Relaxed structures from a DFT study of a free-standing (001) film of 6 cation layers cut from monoclinic (P21/c) Hf0.5Zr0.5O2; Hf and Zr in alternate planes, at +3% biaxial strain, bare

They can include metastable forms, forms that only their symmetry keeps from distorting, and reference structures, such as a clean host or a free molecule. Many lattices were held, and may come from another functional. Learned potentials proposed many of the starting structures, and made any amorphous part.

A bulk crystal (Hf0.5Zr0.5O2), relaxed in r2SCAN+rVV10 with the lattice of the film's plane held:
{"group": "Pc", "cell": {"a": 5.262, "b": 5.364, "c": 5.156, "beta": 100.43}, "sites": [["Hf", "2a", 0.2758, 0.2074, 0.7068], ["O", "2a", 0.0743, 0.0962, 0.33], ["O", "2a", 0.4517, 0.4924, 0.9814], ["O", "2a", 0.5435, 0.0091, 0.0176], ["O", "2a", 0.9284, 0.4004, 0.673], ["Zr", "2a", 0.7263, 0.2922, 0.2912]]}

A film (6 Hf, 24 O and 6 Zr atoms), relaxed in r2SCAN+rVV10:
36
Lattice="5.2619 0 0 0 5.3639 0 0 0 29" pbc="T T F"
O 4.093 1.714 7.004
O 1.246 4.49 7.352
Hf 2.836 0.461 7.884
Zr 0.026 3.087 8.055
O 1.503 1.768 8.561
O 3.689 4.215 8.892
O 3.779 1.308 9.587
O 0.611 3.619 10.077
Hf 2.242 2.388 10.462
Zr 4.603 5.105 10.751
O 1.038 0.907 11.125
O 2.998 3.976 11.671
O 3.359 1.369 12.074
O 0.074 4.438 12.688
Hf 1.814 0.209 12.981
Zr 4.131 2.889 13.367
O 0.602 1.754 13.649
O 2.497 4.001 14.309
O 2.908 1.234 14.587
O 4.847 3.509 15.279
Hf 1.354 2.409 15.521
Zr 3.629 5.076 15.949
O 0.124 0.845 16.185
O 2.011 3.956 16.905
O 2.441 1.364 17.108
O 4.375 4.44 17.841
Hf 0.862 0.212 18.035
Zr 3.172 2.857 18.548
O 4.866 1.692 18.762
O 1.425 4.001 19.432
O 2.029 1.265 19.64
O 3.839 3.451 20.485
Hf 0.371 2.371 20.622
Zr 2.137 4.925 21.1
O 0.488 0.653 21.586
O 1.359 3.435 21.996

A film (6 Hf, 24 O and 6 Zr atoms), relaxed in r2SCAN+rVV10:
36
Lattice="5.2619 0 0 0 5.3639 0 0 0 28.9" pbc="T T F"
O 4.207 1.816 6.983
O 1.401 4.578 7.258
Hf 2.946 0.56 7.84
Zr 0.166 3.204 7.976
O 1.567 1.822 8.537
O 3.843 4.325 8.787
O 3.8 1.352 9.608
O 0.71 3.705 10.001
Hf 2.253 2.397 10.465
Zr 4.647 5.12 10.705
O 1.024 0.973 11.153
O 3.065 3.989 11.603
O 3.356 1.385 12.115
O 0.149 4.398 12.62
Hf 1.825 0.24 12.997
Zr 4.163 2.931 13.342
O 0.577 1.706 13.716
O 2.565 4.044 14.241
O 2.894 1.268 14.674
O 4.91 3.587 15.233
Hf 1.33 2.382 15.579
Zr 3.66 5.082 15.935
O 0.089 0.926 16.312
O 2.095 3.93 16.812
O 2.403 1.336 17.294
O 4.444 4.387 17.809
Hf 0.839 0.227 18.204
Zr 3.2 2.926 18.482
O 4.817 1.66 18.912
O 1.669 4.034 19.331
O 1.736 1.11 20.057
O 3.953 3.554 20.402
Hf 0.142 2.217 20.877
Zr 2.608 4.86 21.095
O 4.214 0.841 21.636
O 1.343 3.567 21.917

A film (6 Hf, 24 O and 6 Zr atoms), relaxed in r2SCAN+rVV10:
36
Lattice="5.2619 0 0 0 5.3639 0 0 0 29.1" pbc="T T F"
O 4.578 1.889 6.985
O 1.971 4.587 7.003
Hf 3.329 0.601 7.791
Zr 0.698 3.278 7.763
O 1.81 1.732 8.537
O 4.454 4.434 8.509
O 3.933 1.206 9.725
O 1.308 3.876 9.745
Hf 2.452 2.336 10.509
Zr 5.089 5.029 10.514
O 0.985 1.205 11.333
O 3.627 3.848 11.293
O 3.257 1.546 12.37
O 0.625 4.256 12.41
Hf 1.789 0.423 13.2
Zr 4.42 3.084 13.201
O 0.301 1.528 14.037
O 2.943 4.25 13.995
O 2.567 1.18 15.064
O 5.187 3.822 15.107
Hf 1.079 2.283 15.901
Zr 3.71 4.987 15.902
O 4.874 1.16 16.732
O 2.244 3.813 16.692
O 1.887 1.495 17.766
O 4.506 4.217 17.806
Hf 0.421 0.362 18.59
Zr 3.047 3.033 18.585
O 4.201 1.491 19.375
O 1.564 4.184 19.354
O 1.059 0.961 20.564
O 3.677 3.623 20.593
Hf 4.801 2.091 21.31
Zr 2.169 4.778 21.338
O 3.552 0.803 22.115
O 0.896 3.469 22.098
